Relaxed structures: amorphous SiO2/HfO2 with an oxide layer of 75% V and 25% Ra

Each slab has the added oxide between SiO2 below and HfO2 above. Learned potentials melted, quenched and relaxed it. DFT then relaxed only its middle, for up to 12 steps.

A slab (Hf24O113Ra2Si24V6), relaxed in r2SCAN:
169
Lattice="10.5 0 0 0 10.5 0 0 0 30" pbc="T T F"
O 9.705 2.914 5.237
O 0.666 5.363 5.155
O 2.442 7.147 5.525
O 4.953 0.424 5.596
O 10.183 0.298 5.664
O 7.594 1.298 5.675
O 0.193 8.203 5.761
O 2.316 9.972 5.762
Si 9.18 1.547 6.014
Si 10.303 4.247 5.971
O 4.221 5.457 6.003
Si 0.956 6.766 5.978
O 5.508 2.968 6.131
O 4.506 8.368 6.223
Si 0.749 9.684 6.227
Si 6.073 1.426 6.278
O 6.653 5.391 6.268
Si 3.874 9.891 6.298
O 9.153 5.271 6.429
Si 3.725 6.947 6.461
Si 5.353 4.503 6.648
O 0.578 3.699 7.292
Si 7.882 5.614 7.274
O 9.308 1.839 7.612
O 0.909 6.389 7.578
O 6.154 0.969 7.843
O 7.91 7.113 7.924
O 0.769 9.697 7.86
O 3.804 10.355 7.862
O 3.369 6.848 8.057
O 5.13 4.514 8.269
Si 10.492 2.656 8.387
O 7.689 4.542 8.495
Si 4.909 0.551 8.812
O 1.204 1.643 8.765
Si 2.011 6.292 8.763
Si 0.851 0.104 9.185
Si 6.327 4.663 9.352
O 2.237 4.836 9.464
O 4.41 1.872 9.589
Si 7.723 7.099 9.612
O 9.963 3.386 9.707
O 6.395 6.192 9.918
O 1.69 7.282 9.991
O 5.159 9.953 9.966
O 9.959 0.15 10.073
O 1.925 10.027 10.232
O 9.062 6.451 10.314
O 6.361 3.489 10.416
O 7.511 8.44 10.524
Si 5.058 2.621 10.891
Si 2.556 4.391 11.014
O 4.006 7.944 11.236
Si 10.405 3.289 11.256
O 4.014 3.814 11.28
O 1.515 3.196 11.39
Si 2.516 7.285 11.396
Si 4.579 9.481 11.4
Si 9.75 0.489 11.657
O 9.575 2.072 11.916
O 2.495 5.757 11.918
Si 9.229 5.98 11.859
Si 1.898 9.876 11.857
O 10.077 4.648 12.014
Si 7.355 9.044 12.034
O 5.453 1.75 12.124
O 8.476 10.185 12.227
O 3.416 10.325 12.2
O 7.702 5.493 12.326
O 1.728 8.334 12.341
O 5.865 9.516 12.351
O 0.623 0.138 12.467
O 9.851 7.05 12.882
O 7.477 8.007 13.328
V 6.992 6.263 13.705
O 5.55 5.614 13.987
Ra 5.281 2.779 14.338
O 2.683 3.591 14.348
Hf 9.409 7.669 14.717
O 8.084 6.069 14.998
O 9.372 9.751 15.004
V 2.353 4.214 15.817
O 0.296 7.158 15.911
O 6.951 0.611 16.046
O 3.16 5.663 16.087
O 0.86 1.564 16.167
V 8.3 9.947 16.288
O 0.589 4.425 16.367
O 7.872 8.276 16.427
O 4.323 1.091 16.635
O 8.886 2.722 16.957
V 0.005 2.81 16.962
O 3.046 3.229 17.031
O 5.815 5.823 17.144
O 2.805 9.773 17.342
V 5.778 0.765 17.404
Hf 2.392 1.255 17.594
Hf 0.469 6.343 17.727
O 9.061 10.451 17.68
O 9.046 5.842 17.863
Hf 4.035 5.746 18.009
Hf 7.327 6.761 17.991
O 2.648 7.324 17.982
O 5.773 9.733 18.176
O 6.013 1.976 18.541
O 0.671 2.555 18.547
V 2.228 8.857 18.648
O 0.475 8.19 18.661
O 1.705 5.181 18.874
O 1.193 0.02 19.068
O 8.201 8.314 19.146
O 5.018 7.07 19.331
O 3.067 1.627 19.409
O 4.575 4.376 19.385
Hf 9.819 9.749 19.524
Ra 8.356 3.31 19.705
O 7.2 5.876 19.928
O 3.2 8.992 20.089
Hf 5.259 9.143 20.057
O 9.877 0.962 20.529
Hf 4.679 2.36 20.482
O 5.344 0.504 20.603
Hf 1.182 1.832 20.571
O 10.136 6.055 20.56
Hf 8.517 7.176 20.814
Hf 1.406 5.189 20.853
Hf 5.138 5.604 20.889
O 0.158 3.477 21.078
O 3.218 5.947 21.141
O 6.149 3.64 21.221
O 9.861 8.694 21.21
O 2.884 3.204 21.266
O 6.59 8.327 21.263
O 1.303 7.221 22.838
O 4.797 7.22 22.849
O 8.296 7.222 22.842
O 1.294 1.971 22.856
O 4.797 1.968 22.852
O 8.296 1.972 22.851
O 1.302 4.496 23.041
O 4.8 4.496 23.041
O 8.3 4.499 23.039
O 4.802 9.747 23.048
O 8.299 9.749 23.042
O 1.301 9.751 23.035
Hf 3.051 3.38 23.335
Hf 6.55 3.382 23.33
Hf 10.049 3.384 23.336
Hf 3.049 8.633 23.327
Hf 6.55 8.634 23.332
Hf 10.05 8.637 23.321
Hf 1.299 0.716 24.436
Hf 4.801 0.719 24.437
Hf 8.3 0.721 24.435
Hf 1.303 5.973 24.424
Hf 4.801 5.967 24.432
Hf 8.301 5.972 24.427
O 3.049 2.013 24.811
O 6.548 2.013 24.806
O 10.043 2.017 24.813
O 3.044 7.265 24.802
O 6.553 7.262 24.804
O 10.051 7.267 24.792
O 3.052 4.822 24.857
O 6.551 4.821 24.855
O 10.052 4.827 24.855
O 3.046 10.07 24.855
O 6.553 10.071 24.863
O 10.052 10.072 24.852

A slab (Hf24O113Ra2Si24V6), relaxed in r2SCAN:
169
Lattice="10.5 0 0 0 10.5 0 0 0 30" pbc="T T F"
O 9.567 7.525 5.098
O 6.724 8.22 5.076
O 1.742 6.793 5.553
O 4.538 7.1 5.597
Si 8.147 7.855 5.866
Si 5.357 8.448 6.015
Si 0.199 6.823 6.076
O 7.968 3.675 6.246
O 10.166 5.298 6.326
Si 3.17 6.574 6.326
O 4.016 9.436 6.357
O 6.979 1.038 6.538
O 5.403 3.307 6.526
O 3.407 5.007 6.577
O 8.493 9.266 6.648
O 7.877 6.436 6.71
Si 6.842 2.643 6.874
Si 8.683 5.002 6.932
O 6.141 8.973 7.372
Si 7.304 10.127 7.359
Si 4.506 4.257 7.493
O 0.11 7.643 7.478
O 3.148 7.397 7.73
Si 3.329 9.028 7.805
O 1.824 9.548 8.055
O 5.345 5.358 8.406
O 6.963 2.756 8.484
O 3.683 3.305 8.504
O 8.854 4.557 8.505
Si 0.592 8.653 8.642
O 7.638 0.006 8.886
O 9.391 1.949 9.132
O 4.172 9.455 9.121
O 10.077 9.801 9.125
Si 8.344 3.206 9.268
Si 9.046 0.414 9.581
Si 4.478 5.766 9.822
O 1.203 7.928 9.878
Si 3.566 3.219 10.105
O 2.851 6.035 10.162
O 5.162 7.141 10.168
Si 4.886 8.709 10.453
O 2.019 3.44 10.609
O 4.061 1.821 10.748
O 4.581 4.383 10.67
Si 1.513 6.667 10.784
O 8.125 3.421 10.851
O 0.052 5.857 10.906
O 6.393 9.077 10.994
O 8.987 0.326 11.168
O 8.886 7.883 11.668
O 3.858 8.78 11.727
Si 1.466 3.287 12.133
Si 10.1 6.913 12.125
O 10.372 3.036 12.205
Si 7.375 8.437 12.159
O 1.21 7.363 12.285
Si 4.045 1.812 12.377
Si 8.725 3.2 12.354
Si 8.782 0.327 12.764
O 2.517 2.23 12.818
O 5.267 2.783 12.845
O 6.744 7.185 12.942
O 4.481 0.416 12.991
O 1.718 4.675 12.982
O 8.265 1.821 13.092
O 7.674 9.71 13.126
Si 3.695 9.523 13.169
O 8.075 4.353 13.269
O 2.166 9.855 13.485
O 10.149 10.458 13.514
O 9.779 6.247 13.588
V 0.718 5.3 14.289
Hf 7.406 5.912 14.321
V 5.607 3.193 14.518
O 4.42 8.843 14.451
Si 0.882 10.024 14.453
O 5.634 4.895 14.6
O 10.464 4.074 14.975
O 8.225 7.663 15.245
O 4.286 2.769 15.307
O 0.686 8.668 15.27
O 1.072 0.732 15.542
O 1.709 5.986 15.498
O 6.899 2.639 15.659
O 5.781 7.033 15.982
V 4.837 8.348 16.112
O 7.771 5.448 16.38
O 2.073 2.994 16.706
V 8.311 7.065 16.797
Hf 1.298 7.594 16.83
O 3.375 7.822 16.84
V 1.839 1.401 16.981
Ra 3.908 4.953 17.051
O 9.987 6.839 17.076
O 3.323 0.688 17.314
V 6.825 2.253 17.372
O 6.968 0.646 17.541
O 5.359 9.258 17.473
Ra 10.405 4.173 17.8
O 7.783 8.265 17.918
O 1.467 9.213 18.002
O 8.126 2.949 18.257
O 0.86 1.428 18.475
O 5.603 2.892 18.471
O 1.743 6.349 18.485
Hf 3.478 9.6 18.719
O 5.519 5.68 19.023
O 8.525 5.708 19.059
O 8.826 0.15 19.237
Hf 6.97 9.678 19.153
Hf 7.027 4.486 19.414
Hf 0.255 9.925 19.463
O 5.08 0.113 19.559
O 1.908 3.931 19.742
O 3.924 8.055 19.854
O 2.255 0.011 20.084
O 10.119 8.221 20.115
Hf 1.811 5.757 20.349
O 6.958 8.09 20.428
O 10.184 2.927 20.509
Hf 5.387 1.759 20.628
Hf 1.603 2.057 20.556
Hf 5.242 6.843 20.631
Hf 8.793 6.882 20.648
Hf 8.753 1.663 20.692
O 7.067 2.936 20.738
O 3.567 2.271 20.896
O 7.012 0.36 21.096
O 10.443 5.69 21.132
O 0.002 0.49 21.178
O 3.641 5.63 21.171
O 7.015 5.576 21.161
O 1.752 1.541 22.775
O 5.264 1.543 22.772
O 8.757 1.548 22.772
O 1.761 6.791 22.767
O 5.256 6.793 22.769
O 8.756 6.796 22.766
O 1.758 4.262 22.963
O 5.257 4.264 22.959
O 8.757 4.269 22.967
O 1.755 9.514 22.964
O 5.256 9.515 22.968
O 8.756 9.519 22.963
Hf 0.008 5.38 23.25
Hf 3.507 5.38 23.25
Hf 7.006 5.382 23.249
Hf 0.006 0.134 23.256
Hf 3.506 0.128 23.255
Hf 7.006 0.134 23.257
Hf 1.756 2.795 24.358
Hf 5.258 2.796 24.354
Hf 8.757 2.796 24.358
Hf 1.755 8.041 24.353
Hf 5.256 8.043 24.356
Hf 8.755 8.046 24.351
O 0.004 1.5 24.733
O 3.509 1.499 24.724
O 7.011 1.501 24.732
O 0.009 6.75 24.721
O 3.507 6.747 24.725
O 7.005 6.75 24.724
O 0.008 3.943 24.781
O 3.507 3.941 24.78
O 7.004 3.944 24.779
O 0.005 9.191 24.78
O 3.503 9.19 24.783
O 7.007 9.192 24.782

A slab (Hf24O113Ra2Si24V6), relaxed in r2SCAN:
169
Lattice="10.5 0 0 0 10.5 0 0 0 30" pbc="T T F"
O 8.241 4.316 5.135
O 5.349 4.508 5.268
O 0.232 5.026 5.255
O 10.277 2.437 5.657
O 2.716 5.594 5.668
O 0.695 7.567 5.725
Si 9.689 3.949 5.841
Si 6.854 4.629 5.95
O 0.072 10.287 5.903
O 8.18 1.117 6.097
Si 1.188 6.043 6.072
O 2.595 9.152 6.084
Si 3.985 4.705 6.194
O 5.634 1.477 6.317
O 3.477 3.138 6.432
Si 0.996 9.025 6.392
Si 9.772 1.103 6.455
O 6.851 6.189 6.46
O 5.046 8.304 6.896
Si 7.044 1.832 7.012
Si 4.295 1.884 7.129
O 6.988 3.467 7.101
Si 3.743 9.258 7.233
O 3.729 0.395 7.447
O 4.532 5.652 7.444
Si 5.669 6.847 7.399
O 9.613 4.097 7.468
O 0.929 5.877 7.683
O 0.747 9.041 8.002
O 9.845 1.242 8.107
O 7.288 1.22 8.508
O 4.702 2.615 8.514
Si 10.188 5.199 8.506
O 3.22 8.6 8.626
O 8.946 6.193 8.791
O 6.398 7.083 8.824
Si 8.696 1.275 9.301
Si 1.766 9.015 9.262
Si 7.546 6.291 9.606
O 2.474 2.852 9.663
O 0.313 4.326 9.716
O 7.103 4.756 9.903
O 1.806 10.486 9.937
Si 4.065 2.772 9.973
O 8.598 2.61 10.251
O 8.83 0.051 10.355
O 1.319 7.981 10.446
Si 1.283 3.404 10.61
O 4.387 4.117 10.848
O 4.521 1.536 10.888
Si 7.968 3.894 10.974
O 7.834 7.072 10.996
O 0.731 2.01 11.306
Si 1.423 0.526 11.428
O 9.152 4.891 11.534
O 6.346 0.023 11.726
O 1.927 4.385 11.747
Si 0.769 8.283 11.956
V 8.035 10.484 12.002
Si 3.495 4.561 12.128
Si 8.786 6.387 12.119
O 0.427 9.871 12.067
V 4.589 0.37 12.249
O 7.04 3.7 12.305
O 10.124 7.236 12.345
O 2.74 0.48 12.366
O 3.895 6.098 12.505
O 4.416 8.935 12.533
O 8.295 9.134 12.781
O 8.56 1.338 13.047
O 1.929 7.981 13.082
V 3.621 7.658 13.273
O 3.745 3.622 13.44
O 7.944 6.018 13.451
O 4.931 0.982 13.668
Si 7.39 4.505 13.69
Si 8.861 2.005 14.489
O 8.488 3.607 14.47
O 6.041 4.708 14.56
O 10.414 1.837 14.943
O 3.931 7.636 14.912
V 4.53 3.93 14.998
O 7.964 1.37 15.659
O 4.852 2.639 15.892
O 3.642 5.01 15.98
O 9.201 6.104 16.052
Ra 3.693 0.158 16.238
Si 0.412 2.147 16.484
O 1.951 2.036 16.714
O 10.124 3.587 16.821
V 8.94 4.88 17.041
Hf 3.925 6.746 16.954
O 7.933 9.226 17.091
O 5.407 8.089 17.16
O 7.205 4.65 17.313
O 2.408 7.663 17.399
Hf 7.945 0.801 17.508
O 10.149 1.08 17.525
O 5.984 0.574 17.553
Ra 10.418 8.068 17.986
V 6.757 8.505 18.097
O 9.549 5.564 18.567
Hf 5.951 4.268 18.837
O 4.474 5.804 18.806
O 7.25 2.382 18.902
O 7.468 7.176 18.885
O 3.805 10.398 19.06
O 8.864 10.304 19.248
O 4.642 2.803 19.311
Hf 5.494 0.934 19.487
O 6.373 9.472 19.495
Hf 0.113 0.875 19.648
O 9.862 2.842 19.63
O 1.131 9.635 19.728
O 2.068 3.944 19.772
Hf 0.276 4.708 19.871
O 1.34 6.409 20.179
O 7.028 4.595 20.432
Hf 3.238 6.246 20.576
O 1.769 1.362 20.749
Hf 2.833 9.952 20.691
Hf 8.197 2.715 20.782
Hf 3.219 2.799 20.842
Hf 7.925 6.575 20.931
O 6.919 1.056 21.031
Hf 7.888 9.692 20.966
O 3.726 8.087 21.098
O 9.302 8.047 21.167
O 4.263 1.013 21.314
O 9.458 1.016 21.361
O 4.151 4.601 21.366
O 9.455 4.699 21.36
O 6.761 7.984 21.412
O 3 2.829 22.967
O 8.25 2.823 22.968
O 2.999 6.324 22.967
O 8.249 6.326 22.967
O 2.998 9.823 22.966
O 8.248 9.825 22.968
O 0.28 2.824 23.163
O 5.528 2.824 23.165
O 0.278 6.32 23.164
O 5.528 6.326 23.162
O 0.275 9.823 23.164
O 5.529 9.825 23.164
Hf 4.416 1.074 23.448
Hf 9.665 1.074 23.45
Hf 4.414 8.075 23.449
Hf 9.663 8.071 23.449
Hf 4.414 4.575 23.45
Hf 9.664 4.571 23.45
Hf 1.752 2.823 24.553
Hf 7.002 2.824 24.554
Hf 1.751 6.321 24.553
Hf 7 6.324 24.552
Hf 1.75 9.822 24.551
Hf 7.002 9.824 24.555
O 3.048 1.075 24.919
O 8.299 1.077 24.925
O 3.048 4.577 24.925
O 8.296 4.575 24.922
O 3.049 8.074 24.924
O 8.299 8.074 24.925
O 0.607 1.074 24.976
O 5.856 1.073 24.979
O 0.605 4.572 24.98
O 5.855 4.575 24.977
O 0.607 8.072 24.974
O 5.857 8.076 24.976

A slab (Hf24O113Ra2Si24V6), relaxed in r2SCAN:
169
Lattice="10.5 0 0 0 10.5 0 0 0 30" pbc="T T F"
O 6.974 1.133 5.181
O 1.548 0.157 5.406
O 4.211 0.313 5.362
O 9.504 0.503 5.371
O 8.792 3.213 5.371
Si 8.408 1.641 5.77
O 10.424 8.464 5.899
Si 5.689 0.572 6.032
O 9.564 5.928 6.019
Si 2.854 0.858 6.078
Si 0.152 10.073 6.065
O 3.076 2.492 6.153
Si 8.686 4.574 6.316
O 7.142 5.053 6.298
O 6.045 9.573 6.526
Si 9.586 7.378 6.796
O 4.683 4.481 6.915
O 8.088 7.968 6.896
O 5.433 1.809 7.069
Si 4.251 2.934 7.214
O 8.391 1.663 7.405
Si 5.97 5.375 7.362
O 5.741 6.997 7.441
Si 6.633 8.383 7.439
O 2.651 0.529 7.688
O 0.504 2.255 7.743
O 0.215 10.229 7.7
O 9.149 4.119 7.81
Si 9.465 2.589 8.207
Si 1.196 0.878 8.322
O 10.138 7.206 8.33
O 3.826 2.789 8.754
O 6.43 4.784 8.798
O 6.766 9.087 8.881
O 4.912 0.436 9.359
O 9.318 2.118 9.734
Si 0.266 7.247 9.8
O 1.219 0.6 9.891
Si 4.606 1.917 9.877
O 7.932 6.757 9.894
O 1.924 7.425 9.894
Si 5.612 9.597 9.922
Si 6.968 5.565 10.181
O 4.315 8.614 10.153
O 5.999 2.51 10.408
O 0.054 5.785 10.529
O 10.284 8.682 10.49
Si 2.959 8.145 10.928
Si 0.643 9.982 10.933
O 7.62 4.348 11.096
O 5.671 6.019 11.143
O 3.641 1.929 11.171
O 1.936 3.968 11.206
Si 9.482 1.94 11.312
O 6.285 9.966 11.367
Si 6.917 3.013 11.614
Si 0.513 4.663 11.586
O 2.015 9.37 11.594
O 10.168 0.509 11.806
O 10.148 3.299 11.865
O 8.035 1.898 12.03
Si 2.733 2.875 12.091
O 3.518 7.168 12.114
Si 5.07 6.739 12.451
Si 5.748 9.645 12.868
O 4.143 9.97 12.911
O 1.898 1.744 12.951
O 6.091 3.172 13.011
O 0.581 5.37 13.046
O 5.881 8.032 13.021
O 3.558 3.714 13.176
V 2.838 0.375 13.684
O 8.379 5.515 13.673
O 5.111 5.681 13.725
Si 4.982 4.067 13.808
O 6.423 0.099 14.017
V 9.833 5.534 14.284
O 1.685 10.014 14.415
Ra 9.791 0.863 14.88
O 3.783 1.135 14.882
O 10.123 7.088 15.07
Hf 5.724 1.504 15.306
O 5.19 3.505 15.31
O 9.966 4.171 15.397
O 6.139 8.072 15.881
O 3.381 8.359 16.139
O 7.514 2.31 16.204
O 2.489 4.308 16.202
O 8.559 9.303 16.564
O 0.798 1.845 16.878
Hf 0.836 3.917 16.86
Ra 4.363 5.804 16.863
Hf 10.104 7.668 16.927
V 7.244 8.3 17
O 0.859 9.246 16.982
O 5.532 0.688 17.073
O 8.229 6.825 17.194
V 2.534 9.024 17.328
O 0.575 6.019 17.593
V 7.499 3.147 17.713
O 7.037 4.775 17.786
O 3.031 0.088 17.923
O 8.964 3.077 18.448
Hf 1.281 1.278 18.718
O 2.66 7.903 18.699
O 6.583 8.061 18.684
Hf 4.7 1.113 18.786
O 0.946 3.433 18.928
O 3.155 2.304 19.025
O 6.321 2.486 18.972
O 9.803 7.957 19.095
Hf 7.918 6.299 19.238
O 9.971 0.741 19.362
O 2.896 5.314 19.44
Hf 1.052 6.178 19.607
O 9.502 5.304 19.762
O 4.761 10.114 20.093
O 1.56 10.142 20.176
O 6.54 4.911 20.251
Hf 10.007 3.423 20.44
Hf 9.949 9.539 20.38
Hf 2.668 3.666 20.493
Hf 3 8.798 20.542
Hf 6.422 8.872 20.586
V 6.431 3.339 20.722
O 8.027 9.986 20.664
O 1.146 2.232 21.019
O 4.752 2.663 20.981
O 8.059 2.655 21.012
O 7.779 7.308 20.958
O 1.3 7.628 20.998
O 4.671 7.696 21.048
O 1.016 4.792 21.069
O 2.879 3.535 22.65
O 2.882 8.782 22.645
O 6.39 8.783 22.646
O 9.885 8.783 22.645
O 6.39 3.533 22.652
O 9.886 3.535 22.653
O 2.881 1.006 22.844
O 6.386 1.005 22.842
O 9.883 1.006 22.847
O 2.885 6.255 22.845
O 6.383 6.253 22.841
O 9.882 6.254 22.845
Hf 1.132 2.122 23.136
Hf 4.633 2.119 23.129
Hf 8.135 2.123 23.134
Hf 1.132 7.369 23.127
Hf 4.634 7.369 23.13
Hf 8.133 7.371 23.127
Hf 2.882 4.783 24.236
Hf 6.383 4.785 24.235
Hf 9.882 4.784 24.238
Hf 2.882 10.03 24.231
Hf 6.385 10.034 24.231
Hf 9.883 10.031 24.233
O 1.135 3.487 24.612
O 4.63 3.488 24.6
O 8.138 3.489 24.611
O 1.135 8.734 24.601
O 4.634 8.738 24.6
O 8.136 8.737 24.603
O 1.132 0.677 24.662
O 4.634 0.678 24.654
O 8.133 0.68 24.661
O 1.132 5.931 24.659
O 4.635 5.931 24.662
O 8.129 5.932 24.659

A slab (Hf24O113Ra2Si24V6), relaxed in r2SCAN:
169
Lattice="10.5 0 0 0 10.5 0 0 0 30" pbc="T T F"
O 3.003 5.303 5.268
O 2.218 7.992 5.301
O 0.328 6.162 5.501
O 0.389 10.054 5.538
O 3.007 0.001 5.831
O 3.948 2.685 5.822
Si 1.937 6.441 5.806
O 8.006 0.011 5.959
O 5.602 4.932 6.048
O 9.13 8.247 6.027
Si 4.059 4.326 6.114
Si 1.809 9.397 6.063
O 8.254 5.712 6.266
Si 9.46 9.825 6.322
Si 9.542 6.713 6.379
Si 3.913 1.186 6.54
O 5.473 0.71 6.696
Si 6.841 5.403 7.045
Si 6.946 0.243 7.202
O 2.064 6.485 7.431
O 3.537 4.511 7.595
O 1.465 8.93 7.626
O 9.767 10.467 7.812
O 6.519 6.773 7.869
O 10.076 6.903 7.905
O 3.166 1.264 7.986
O 7.048 4.171 8.101
O 6.835 9.361 8.072
O 7.665 1.368 8.153
Si 1.074 7.456 8.266
Si 9.141 1.09 8.828
Si 6.793 7.977 8.927
O 10.055 2.446 9.064
Si 3.444 4.15 9.148
Si 2.993 0.577 9.443
O 4.84 3.347 9.412
O 3.715 9.631 9.373
O 2.069 3.34 9.461
Si 6.373 3.862 9.539
O 1.126 7.248 9.85
O 1.453 0.35 9.867
O 8.077 7.833 9.902
O 3.421 5.491 10.035
O 5.565 7.965 9.966
Si 0.558 3.252 10.059
O 9.367 0.416 10.323
O 6.303 5.262 10.344
O 0.062 4.762 10.391
O 7.219 2.841 10.49
Si 4.388 8.829 10.603
O 3.741 1.375 10.652
Si 0.342 0.653 11.015
Si 0.52 6.223 10.979
O 3.344 7.846 11.302
O 0.549 2.258 11.369
Si 3.287 6.247 11.462
Si 8.29 7.644 11.506
O 9.761 6.967 11.646
O 4.919 9.842 11.743
Si 6.129 5.514 11.935
Si 4.483 0.873 12.006
O 1.771 5.96 12.005
Si 7.02 2.706 12.113
O 7.186 6.687 12.239
O 4.596 5.851 12.34
O 8.125 9.043 12.326
O 0.632 10.252 12.331
O 5.821 1.672 12.399
O 6.556 4.15 12.698
O 8.407 2.292 12.846
O 3.384 0.983 13.202
O 3.143 3.61 13.28
O 9.362 4.824 13.541
V 2.554 2.347 14.021
V 9.534 3.138 13.973
Si 8.149 9.095 13.971
O 0.754 2.861 14.106
V 0.487 10.036 14.116
O 8.881 7.615 14.212
O 9.259 10.279 14.353
V 8.731 5.99 14.764
O 6.811 9.215 14.809
O 0.728 8.561 14.861
O 1.422 0.574 14.982
O 7.212 5.709 15.216
O 8.973 3.084 15.47
O 3.26 2.407 15.613
O 9.779 5.956 16.13
O 4.728 7.619 16.528
O 1.895 6.783 16.563
Hf 10.446 7.84 16.678
O 8.674 8.581 16.674
Hf 6.624 8.875 16.848
Hf 3.285 0.797 16.938
O 2.629 9.292 16.944
Ra 1.178 4.058 17.111
O 5.149 10.38 17.14
Ra 5.81 4.463 17.221
V 3.186 7.693 17.208
O 1.628 1.277 17.835
O 3.45 5.116 18.078
O 6.756 7.467 18.245
O 7.335 10.292 18.309
O 4.079 2.026 18.372
O 0.396 8.606 18.461
O 6.598 2.363 18.904
O 10.44 5.871 19.011
O 3.24 7.537 19.009
Hf 5.541 0.586 19.093
O 9.91 0.6 19.056
Hf 1.308 10.432 19.321
O 3.415 10.346 19.367
V 8.509 10.389 19.602
O 6.696 5.224 19.702
Hf 3.283 5.464 19.938
O 1.793 3.863 20.019
Hf 6.859 7.169 20.152
Hf 0.01 7.607 20.229
O 8.703 8.76 20.181
O 5.614 9.199 20.171
Hf 3.26 2.345 20.302
O 8.757 3.584 20.428
Hf 6.746 3.408 20.511
O 4.51 3.969 20.49
Hf 10.346 4.615 20.576
Hf 3.716 8.669 20.599
O 1.565 8.938 20.7
O 8.032 0.901 20.827
O 1.641 1.22 20.861
O 5.019 1.407 20.917
O 8.826 6.368 20.927
O 4.843 6.747 20.852
O 1.498 6.267 20.951
O 3.308 2.534 22.536
O 6.805 2.535 22.532
O 10.306 2.536 22.533
O 3.308 7.782 22.52
O 6.812 7.785 22.519
O 10.315 7.782 22.517
O 3.309 0.007 22.724
O 6.808 0.009 22.727
O 10.311 0.009 22.721
O 3.311 5.252 22.719
O 6.81 5.255 22.712
O 10.31 5.255 22.717
Hf 1.56 1.123 23.015
Hf 5.059 1.124 23.02
Hf 8.56 1.124 23.016
Hf 1.561 6.37 23
Hf 5.06 6.371 22.998
Hf 8.56 6.373 22.997
Hf 3.31 3.787 24.118
Hf 6.809 3.791 24.113
Hf 10.308 3.788 24.115
Hf 3.309 9.031 24.107
Hf 6.81 9.033 24.109
Hf 10.312 9.031 24.105
O 1.555 2.489 24.49
O 5.061 2.492 24.493
O 8.557 2.494 24.489
O 1.56 4.932 24.533
O 5.061 4.936 24.533
O 8.557 4.938 24.532
O 1.56 7.734 24.475
O 5.063 7.739 24.471
O 8.562 7.74 24.471
O 1.56 10.176 24.537
O 5.056 10.18 24.542
O 8.563 10.18 24.537
